Relaxed structures from a DFT study of these cases:
- tetrakis(dimethylamido)hafnium adsorbed on a full inhibitor layer of 3-hexyne (bound by hexyne → C6H9* + ½ H2; 3.0 per nm²) on bare Pt(111)
- the reaction Hf(NMe2)4 → C8H23HfN4* + H* (by C-H scission; Hf(NMe2)4 = tetrakis(dimethylamido)hafnium) at a full inhibitor layer of 3-hexyne (bound by hexyne → C6H9* + ½ H2; 3.0 per nm²) on bare Pt(111)
- the reaction Hf(NMe2)4 → Hf(NMe2)3* + NMe2* (Hf(NMe2)4 = tetrakis(dimethylamido)hafnium) at a full inhibitor layer of 3-hexyne (bound by hexyne → C6H9* + ½ H2; 3.0 per nm²) on bare Pt(111)
- tetrakis(dimethylamido)hafnium adsorbed on a full inhibitor layer of 3-hexyne (bound by hexyne → C6H9* + ½ H2; 3.0 per nm²), less one molecule per cell, on bare Pt(111)
- the reaction Hf(NMe2)4 → C8H23HfN4* + H* (by C-H scission; Hf(NMe2)4 = tetrakis(dimethylamido)hafnium) at a full inhibitor layer of 3-hexyne (bound by hexyne → C6H9* + ½ H2; 3.0 per nm²), less one molecule per cell, on bare Pt(111)
- the reaction Hf(NMe2)4 → Hf(NMe2)3* + NMe2* (Hf(NMe2)4 = tetrakis(dimethylamido)hafnium) at a full inhibitor layer of 3-hexyne (bound by hexyne → C6H9* + ½ H2; 3.0 per nm²), less one molecule per cell, on bare Pt(111)

They can include metastable forms and reference structures, such as a clean host or a free molecule. Learned potentials proposed many of the starting structures, and made any amorphous part.

A slab (C32H60HfN4Pt100), relaxed in r2SCAN+rVV10 with the first 50 atoms held:
197
Lattice="13.878 0 0 -6.939 12.0187 0 0 0 30" pbc="T T F"
Pt 0 1.602 6
Pt 2.776 1.602 6
Pt 5.551 1.602 6
Pt 8.327 1.602 6
Pt 11.102 1.602 6
Pt -1.388 4.006 6
Pt 1.388 4.006 6
Pt 4.163 4.006 6
Pt 6.939 4.006 6
Pt 9.715 4.006 6
Pt -2.776 6.41 6
Pt 0 6.41 6
Pt 2.776 6.41 6
Pt 5.551 6.41 6
Pt 8.327 6.41 6
Pt -4.163 8.814 6
Pt -1.388 8.814 6
Pt 1.388 8.814 6
Pt 4.163 8.814 6
Pt 6.939 8.814 6
Pt -5.551 11.217 6
Pt -2.776 11.217 6
Pt 0 11.217 6
Pt 2.776 11.217 6
Pt 5.551 11.217 6
Pt 1.388 0.801 8.266
Pt 4.163 0.801 8.266
Pt 6.939 0.801 8.266
Pt 9.715 0.801 8.266
Pt 12.49 0.801 8.266
Pt 0 3.205 8.266
Pt 2.776 3.205 8.266
Pt 5.551 3.205 8.266
Pt 8.327 3.205 8.266
Pt 11.102 3.205 8.266
Pt -1.388 5.609 8.266
Pt 1.388 5.609 8.266
Pt 4.163 5.609 8.266
Pt 6.939 5.609 8.266
Pt 9.715 5.609 8.266
Pt -2.776 8.012 8.266
Pt 0 8.012 8.266
Pt 2.776 8.012 8.266
Pt 5.551 8.012 8.266
Pt 8.327 8.012 8.266
Pt -4.163 10.416 8.266
Pt -1.388 10.416 8.266
Pt 1.388 10.416 8.266
Pt 4.163 10.416 8.266
Pt 6.939 10.416 8.266
Pt 2.755 0.023 10.534
Pt 1.406 2.406 10.487
Pt 6.913 2.438 10.523
Pt -1.393 2.453 10.465
Pt 9.69 2.464 10.47
Pt 2.804 4.829 10.541
Pt 11.036 4.84 10.546
Pt -1.412 7.167 10.524
Pt 6.952 7.182 10.542
Pt -2.808 9.63 10.508
Pt -0.014 9.576 10.493
Pt 2.757 9.572 10.535
Pt 5.557 9.567 10.543
Pt 8.329 9.558 10.545
Pt 6.929 11.946 10.523
Pt 1.421 11.971 10.496
Pt 4.18 11.994 10.477
Pt 5.502 0.036 10.57
Pt 4.172 2.424 10.556
Pt 0.046 4.8 10.552
Pt 5.553 4.777 10.603
Pt 8.283 4.784 10.618
Pt 1.356 7.191 10.606
Pt 4.152 7.23 10.563
Pt -4.156 7.214 10.75
Pt 8.323 1.578 12.619
Pt 11.043 1.651 12.648
Pt -0.078 1.571 12.662
Pt -1.442 8.826 12.708
Pt -0.043 11.209 12.708
Pt 2.751 1.551 12.827
Pt -1.466 3.958 12.765
Pt 5.5 6.391 12.786
Pt -5.615 11.192 12.806
Pt 5.606 1.617 12.87
Pt 1.264 3.999 12.85
Pt 4.136 4.062 12.907
Pt 8.164 6.274 12.899
Pt -0.036 6.447 12.931
Pt 2.73 6.481 12.92
Pt 6.84 8.744 12.932
Pt 1.279 8.826 12.944
Pt 4.1 8.824 12.902
Pt -2.769 11.242 12.927
Pt 2.713 11.26 12.858
Pt 5.56 11.262 12.867
Pt -2.898 6.357 13.036
Pt -4.218 8.73 13.028
Pt 9.467 3.93 13.06
Pt 6.76 4.177 13.939
C 2.179 2.602 14.413
C 2.73 3.881 14.371
C -1.918 4.96 14.417
C 3.582 10.058 14.415
C -4.926 10.228 14.423
C 4.316 11.245 14.425
C -1.24 6.173 14.512
C -3.54 10.317 14.52
H 8.095 1.254 14.745
N 6.208 2.256 14.766
C 3.008 6.308 14.945
C 6.924 8.835 14.99
C 1.296 9.191 14.98
C 9.821 3.793 15.074
H 4.061 6.523 15.132
H 0.589 10.009 15.147
H 0.887 1.098 15.15
H 11.588 1.19 15.203
H 7.226 7.84 15.313
C 7.215 1.375 15.389
H 9.574 2.79 15.422
C 2.63 4.93 15.432
H 2.399 7.065 15.427
H 5.92 9.04 15.368
H 6.776 0.381 15.549
H 4.433 3.131 15.489
C 11.234 4.201 15.483
H 9.114 4.494 15.53
H 9.328 6.627 15.536
H -0.971 8.033 15.504
H 0.92 8.3 15.475
C 2.676 9.584 15.505
C 7.929 9.882 15.464
H -1.684 10.047 15.534
C 11.212 0.225 15.558
C 1.498 1.905 15.565
H 4.535 1.382 15.697
C 5.101 2.316 15.724
H 11.821 3.3 15.689
H 7.408 10.814 15.694
H 10.16 0.381 15.828
H 1.597 4.934 15.779
C -1.244 7.012 15.756
C -2.751 10.013 15.764
H -0.005 3.412 15.922
H 3.164 8.738 16
H 2.296 1.405 16.133
H -2.273 7.05 16.116
H -2.974 8.983 16.052
H 7.538 1.809 16.339
H 3.266 4.656 16.282
H 2.574 10.369 16.267
H -2.663 4.78 16.415
H -5.47 9.551 16.395
C 0.644 2.754 16.503
Hf 6.795 4.837 16.579
H 0.701 6.522 16.608
C 9.233 6.835 16.607
H 6.128 11.849 16.615
H 5.503 2.429 16.738
H -4.559 7.92 16.737
C 5.055 11.805 16.795
H -2.73 11.948 16.764
C -0.354 6.488 16.882
H 5.388 7.436 17.023
C -3.054 10.927 16.952
H 0.013 2.104 17.113
H -0.598 5.456 17.143
H 10.088 6.392 17.142
H 4.804 10.783 17.092
H 1.241 3.369 17.177
N 7.994 6.352 17.156
H -4.119 10.954 17.188
H 3.713 7.009 17.415
N 5.078 5.407 17.533
H 11.769 0.449 17.635
H 9.48 4.328 17.74
C 4.764 6.819 17.674
H -0.487 7.104 17.774
H -2.521 10.57 17.836
N 7.557 3.464 17.92
H 9.482 2.572 17.95
C 8.975 3.507 18.245
H 4.281 3.573 18.222
H 3.22 4.961 18.424
H 7.349 1.442 18.531
C 4.271 4.638 18.46
C 7.875 6.782 18.542
H 5.866 2.398 18.635
H 7.778 7.875 18.607
H 4.912 7.163 18.71
C 6.947 2.446 18.752
H 7.011 6.33 19.029
H 8.77 6.495 19.114
H 9.126 3.63 19.327
H 4.611 4.758 19.5
H 7.148 2.642 19.815

A slab (C32H60HfN4Pt100), relaxed in r2SCAN+rVV10 with the first 50 atoms held:
197
Lattice="13.878 0 0 -6.939 12.0187 0 0 0 30" pbc="T T F"
Pt 0 1.602 6
Pt 2.776 1.602 6
Pt 5.551 1.602 6
Pt 8.327 1.602 6
Pt 11.102 1.602 6
Pt -1.388 4.006 6
Pt 1.388 4.006 6
Pt 4.163 4.006 6
Pt 6.939 4.006 6
Pt 9.715 4.006 6
Pt -2.776 6.41 6
Pt 0 6.41 6
Pt 2.776 6.41 6
Pt 5.551 6.41 6
Pt 8.327 6.41 6
Pt -4.163 8.814 6
Pt -1.388 8.814 6
Pt 1.388 8.814 6
Pt 4.163 8.814 6
Pt 6.939 8.814 6
Pt -5.551 11.217 6
Pt -2.776 11.217 6
Pt 0 11.217 6
Pt 2.776 11.217 6
Pt 5.551 11.217 6
Pt 1.388 0.801 8.266
Pt 4.163 0.801 8.266
Pt 6.939 0.801 8.266
Pt 9.715 0.801 8.266
Pt 12.49 0.801 8.266
Pt 0 3.205 8.266
Pt 2.776 3.205 8.266
Pt 5.551 3.205 8.266
Pt 8.327 3.205 8.266
Pt 11.102 3.205 8.266
Pt -1.388 5.609 8.266
Pt 1.388 5.609 8.266
Pt 4.163 5.609 8.266
Pt 6.939 5.609 8.266
Pt 9.715 5.609 8.266
Pt -2.776 8.012 8.266
Pt 0 8.012 8.266
Pt 2.776 8.012 8.266
Pt 5.551 8.012 8.266
Pt 8.327 8.012 8.266
Pt -4.163 10.416 8.266
Pt -1.388 10.416 8.266
Pt 1.388 10.416 8.266
Pt 4.163 10.416 8.266
Pt 6.939 10.416 8.266
Pt 2.752 0.023 10.541
Pt 1.406 2.41 10.485
Pt 6.907 2.436 10.521
Pt -1.396 2.455 10.457
Pt 9.687 2.467 10.468
Pt 0.044 4.808 10.541
Pt 2.811 4.832 10.536
Pt 11.027 4.844 10.544
Pt -1.415 7.167 10.524
Pt 6.954 7.181 10.548
Pt -2.809 9.63 10.508
Pt -0.012 9.574 10.491
Pt 2.76 9.571 10.535
Pt 5.56 9.564 10.545
Pt 6.933 11.94 10.524
Pt 1.422 11.97 10.494
Pt 4.182 11.991 10.477
Pt 5.499 0.033 10.564
Pt 4.163 2.417 10.568
Pt 5.555 4.775 10.608
Pt 8.28 4.783 10.63
Pt 1.358 7.195 10.609
Pt 4.155 7.229 10.567
Pt 8.33 9.558 10.55
Pt -4.158 7.213 10.759
Pt -0.094 1.575 12.643
Pt 8.323 1.579 12.613
Pt 11.037 1.655 12.641
Pt -1.47 3.968 12.746
Pt -1.441 8.823 12.704
Pt -0.045 11.206 12.703
Pt 1.266 4.036 12.821
Pt 5.5 6.389 12.797
Pt -5.62 11.189 12.828
Pt 2.702 1.545 12.854
Pt 5.598 1.601 12.866
Pt 4.15 4.048 12.906
Pt 8.162 6.27 12.911
Pt -0.039 6.458 12.932
Pt 2.732 6.48 12.925
Pt 6.845 8.745 12.947
Pt 4.107 8.819 12.904
Pt -2.775 11.246 12.923
Pt 2.712 11.255 12.857
Pt 5.556 11.262 12.865
Pt -4.22 8.732 13.022
Pt 1.282 8.829 12.952
Pt 9.469 3.931 13.086
Pt -2.895 6.359 13.059
Pt 6.765 4.159 13.935
C 2.053 2.684 14.365
C 2.748 3.893 14.359
C -1.896 4.948 14.414
C 3.591 10.047 14.419
C -4.911 10.229 14.438
C 4.302 11.247 14.419
C -1.213 6.156 14.527
C -3.521 10.29 14.509
H 8.135 1.281 14.725
N 6.22 2.231 14.751
C 2.968 6.311 14.958
C 6.936 8.844 15.007
C 1.304 9.207 14.987
H 0.391 1.548 15.083
C 9.86 3.773 15.095
H 0.627 10.051 15.146
H 11.466 1.221 15.151
H 3.992 6.627 15.156
H 4.302 2.854 15.33
H 7.223 7.845 15.334
C 7.251 1.377 15.369
H 9.607 2.772 15.443
H 2.281 7.013 15.418
H 5.933 9.064 15.379
H -1.631 9.897 15.387
C 11.179 0.238 15.539
H 6.839 0.372 15.528
C 1.158 2.22 15.488
C 11.284 4.168 15.484
C 2.723 4.901 15.454
H 0.897 8.334 15.491
C 2.696 9.556 15.509
C 7.953 9.879 15.486
H 9.172 4.482 15.569
H 9.376 6.613 15.558
H -0.913 7.96 15.619
C 5.119 2.265 15.707
H 11.886 3.269 15.66
C -2.68 9.878 15.689
H 7.443 10.812 15.735
C -1.184 6.927 15.812
H 10.133 0.324 15.86
H 4.768 1.25 15.905
H 0.627 3.089 15.898
H -2.922 8.835 15.896
H 1.752 4.823 15.955
H 3.172 8.681 15.963
H 2.453 0.639 16.156
H 3.495 4.643 16.191
H -2.203 6.944 16.202
H 7.569 1.818 16.316
H 2.621 10.314 16.301
H -2.599 4.73 16.427
H -5.437 9.533 16.406
H 6.172 11.999 16.484
C 1.933 1.497 16.583
Hf 6.859 4.81 16.578
H 0.781 6.461 16.622
C 9.27 6.826 16.627
H 5.452 2.678 16.672
C 5.117 11.902 16.737
H -4.518 7.91 16.756
C -0.268 6.337 16.884
H 5.343 7.366 16.901
H -2.514 11.708 16.868
H -0.453 5.27 17.032
C -2.851 10.678 16.979
H 2.673 2.151 17.053
H 4.942 10.878 17.077
N 8.024 6.35 17.168
H 10.119 6.381 17.171
H -3.887 10.702 17.321
H 1.256 1.14 17.363
H 3.708 6.891 17.397
H 11.848 0.56 17.57
N 5.161 5.368 17.565
C 4.777 6.768 17.62
H -0.437 6.845 17.836
H -2.248 10.219 17.766
N 7.639 3.423 17.899
H 9.498 4.438 17.861
H 9.619 2.683 18.042
C 9.027 3.571 18.319
H 6.054 2.079 18.368
H 3.333 4.752 18.425
H 7.67 1.397 18.508
H 4.63 3.556 18.511
C 7.885 6.82 18.538
C 4.418 4.623 18.561
H 4.951 7.188 18.623
H 7.773 7.913 18.57
C 7.079 2.316 18.652
H 7.023 6.369 19.03
H 8.779 6.564 19.127
H 9.1 3.681 19.411
H 4.659 4.964 19.58
H 7.083 2.532 19.73

A slab (C24H36Pt100), relaxed in r2SCAN+rVV10 with the first 50 atoms held:
160
Lattice="13.878 0 0 -6.939 12.0187 0 0 0 25" pbc="T T F"
Pt 0 1.602 6
Pt 2.776 1.602 6
Pt 5.551 1.602 6
Pt 8.327 1.602 6
Pt 11.102 1.602 6
Pt -1.388 4.006 6
Pt 1.388 4.006 6
Pt 4.163 4.006 6
Pt 6.939 4.006 6
Pt 9.715 4.006 6
Pt -2.776 6.41 6
Pt 0 6.41 6
Pt 2.776 6.41 6
Pt 5.551 6.41 6
Pt 8.327 6.41 6
Pt -4.163 8.814 6
Pt -1.388 8.814 6
Pt 1.388 8.814 6
Pt 4.163 8.814 6
Pt 6.939 8.814 6
Pt -5.551 11.217 6
Pt -2.776 11.217 6
Pt 0 11.217 6
Pt 2.776 11.217 6
Pt 5.551 11.217 6
Pt 1.388 0.801 8.266
Pt 4.163 0.801 8.266
Pt 6.939 0.801 8.266
Pt 9.715 0.801 8.266
Pt 12.49 0.801 8.266
Pt 0 3.205 8.266
Pt 2.776 3.205 8.266
Pt 5.551 3.205 8.266
Pt 8.327 3.205 8.266
Pt 11.102 3.205 8.266
Pt -1.388 5.609 8.266
Pt 1.388 5.609 8.266
Pt 4.163 5.609 8.266
Pt 6.939 5.609 8.266
Pt 9.715 5.609 8.266
Pt -2.776 8.012 8.266
Pt 0 8.012 8.266
Pt 2.776 8.012 8.266
Pt 5.551 8.012 8.266
Pt 8.327 8.012 8.266
Pt -4.163 10.416 8.266
Pt -1.388 10.416 8.266
Pt 1.388 10.416 8.266
Pt 4.163 10.416 8.266
Pt 6.939 10.416 8.266
Pt -1.4 2.448 10.479
Pt 1.388 2.419 10.509
Pt 4.13 2.399 10.518
Pt 6.902 2.376 10.486
Pt 9.672 2.442 10.489
Pt 5.495 4.807 10.514
Pt 8.304 4.827 10.515
Pt 11.076 4.837 10.538
Pt 2.77 4.851 10.543
Pt -1.365 7.167 10.53
Pt 6.942 7.221 10.512
Pt -2.795 9.635 10.502
Pt 0.011 9.589 10.51
Pt 2.754 9.599 10.549
Pt 5.552 9.579 10.549
Pt -1.436 11.999 10.521
Pt 1.429 11.989 10.546
Pt 4.178 12.002 10.485
Pt 2.727 0.026 10.551
Pt 0.054 4.798 10.597
Pt 4.112 7.257 10.568
Pt 8.328 9.589 10.559
Pt 6.932 11.955 10.552
Pt -4.105 7.247 10.683
Pt 1.363 7.199 10.658
Pt -0.102 1.586 12.689
Pt 11.012 1.655 12.672
Pt -1.403 8.836 12.697
Pt 5.496 1.607 12.799
Pt 8.22 1.616 12.778
Pt -1.46 3.96 12.815
Pt 4.154 4.018 12.84
Pt 6.854 3.997 12.766
Pt 5.515 6.411 12.756
Pt 8.232 6.38 12.801
Pt -0.064 11.26 12.755
Pt 2.672 1.544 12.882
Pt 1.316 4.044 12.927
Pt 9.555 3.965 12.898
Pt 4.091 8.832 12.905
Pt -5.665 11.186 12.923
Pt -2.794 11.262 12.876
Pt 2.671 11.301 12.9
Pt 5.523 11.266 12.866
Pt -2.873 6.402 13.016
Pt -0.036 6.439 13.013
Pt 2.762 6.471 13.013
Pt -4.179 8.759 12.97
Pt 1.283 8.835 12.981
Pt 6.849 8.756 12.954
C 2.157 2.71 14.433
C 2.952 3.852 14.422
C -2.024 4.975 14.429
C 3.571 10.044 14.433
C 4.276 11.246 14.425
C -4.872 10.16 14.46
C -3.48 10.282 14.473
C -1.293 6.157 14.563
C 9.593 3.985 14.961
C 3.1 6.284 15.045
C 6.941 8.785 15.02
C 1.308 9.156 15.023
H 11.439 1.218 15.149
H 0.408 1.767 15.204
H -1.674 9.463 15.162
H 0.603 9.971 15.212
H 9.219 3.027 15.327
H 8.896 4.774 15.252
H 4.024 6.821 15.269
H 6.988 7.74 15.333
H 5.999 9.212 15.365
C 11.003 4.293 15.463
C 3.172 4.833 15.523
H 2.264 6.801 15.511
H 0.944 8.249 15.5
C 2.698 9.533 15.532
C 8.151 9.571 15.544
C 11.267 0.216 15.558
C 1.301 2.271 15.59
C -2.547 9.951 15.601
H 11.52 3.365 15.734
H -1.636 11.914 15.721
H -0.863 7.879 15.764
H 4.164 4.622 15.941
C -1.224 6.864 15.884
H 2.342 0.437 15.979
H 3.192 8.666 15.979
H 6.397 11.89 16.04
H 10.29 0.242 16.054
H 0.951 3.164 16.125
H -5.097 8.914 16.156
H 7.822 10.386 16.199
H 2.445 4.651 16.326
H -2.239 6.938 16.293
H -3.025 9.226 16.269
H 2.618 10.29 16.323
H 10.948 4.905 16.373
H 0.675 5.981 16.432
C -2.062 11.164 16.394
C 2.06 1.339 16.523
C 5.433 11.893 16.551
H 2.977 1.807 16.892
C -0.323 6.1 16.855
H 5.281 10.906 16.996
H -2.867 11.628 16.961
H -0.714 5.102 17.06
H -1.289 10.85 17.098
H 12.408 0.612 17.356
H 1.445 1.058 17.381
H -0.235 6.636 17.802
